Relaxed structures: NaSrIn3P4

One point defect at a time was put into NaSrIn3P4: In vacancy; P-on-In antisite; In interstitial. The perfect cell has 36 atoms. Its lattice was held, and the atoms relaxed.

A neutral In vacancy in NaSrIn3P4 (P-43m), 36-atom cell, spin-polarized, relaxed in PBE (VASP):
{"group": "I-42m", "cell": {"a": 12.69, "c": 12.69}, "sites": [["In", "2b", 0, 0, 0.5], ["In", "4c", 0, 0.5, 0], ["In", "16j", 0.0084, 0.2548, 0.7411], ["Na", "4d", 0, 0.5, 0.25], ["Na", "4e", 0, 0, 0.1845], ["P", "8i", 0.1101, 0.1101, 0.3583], ["P", "8i", 0.1521, 0.1521, 0.8404], ["P", "16j", 0.1104, 0.3754, 0.1267], ["Sr", "8i", 0.2357, 0.2357, 0.504]]}

A neutral In interstitial in NaSrIn3P4 (P-43m), 36-atom cell, relaxed in PBE (VASP):
37
Lattice="6.3452 6.3452 6.3452 -6.3452 6.3452 -6.3452 -6.3452 -6.3452 6.3452" pbc="T T T"
P -7.888 4.64 -4.539
Na -3.388 3.834 -2.876
P -1.713 7.907 -1.506
P -5.353 3.439 -0.855
Sr -6.046 6.259 -0.389
Sr -6.187 0.25 -0.136
Sr -0.033 0.083 0.048
Sr 0.144 6.375 0.184
In -3.061 2.818 0.257
In -7.126 3.268 1.011
P -1.699 4.699 1.654
P 1.607 1.819 1.754
P 1.624 8.303 1.773
P -4.424 1.26 1.979
In -8.725 0.773 2.361
In -3.364 6.3 3.095
In 3.088 6.632 3.098
Na -3.08 3.171 3.285
In 0.035 3.338 3.303
In -0.295 9.202 3.281
In -2.878 -0.092 3.468
In -6.021 2.645 3.635
P -4.95 -1.544 4.471
P -8.001 -4.59 4.593
P -4.774 4.658 4.73
P 1.781 4.819 4.671
P -2.078 7.864 4.789
P -1.523 1.798 4.894
In -3.777 -3.028 6.202
In -3.192 3.314 6.401
In 3.174 3.254 6.375
P -2.344 -0.979 7.214
P -1.608 4.789 7.85
P 1.548 1.66 7.87
In -0.109 3.227 9.337
Na -2.852 -2.773 9.459
Na 3.003 3.17 9.473
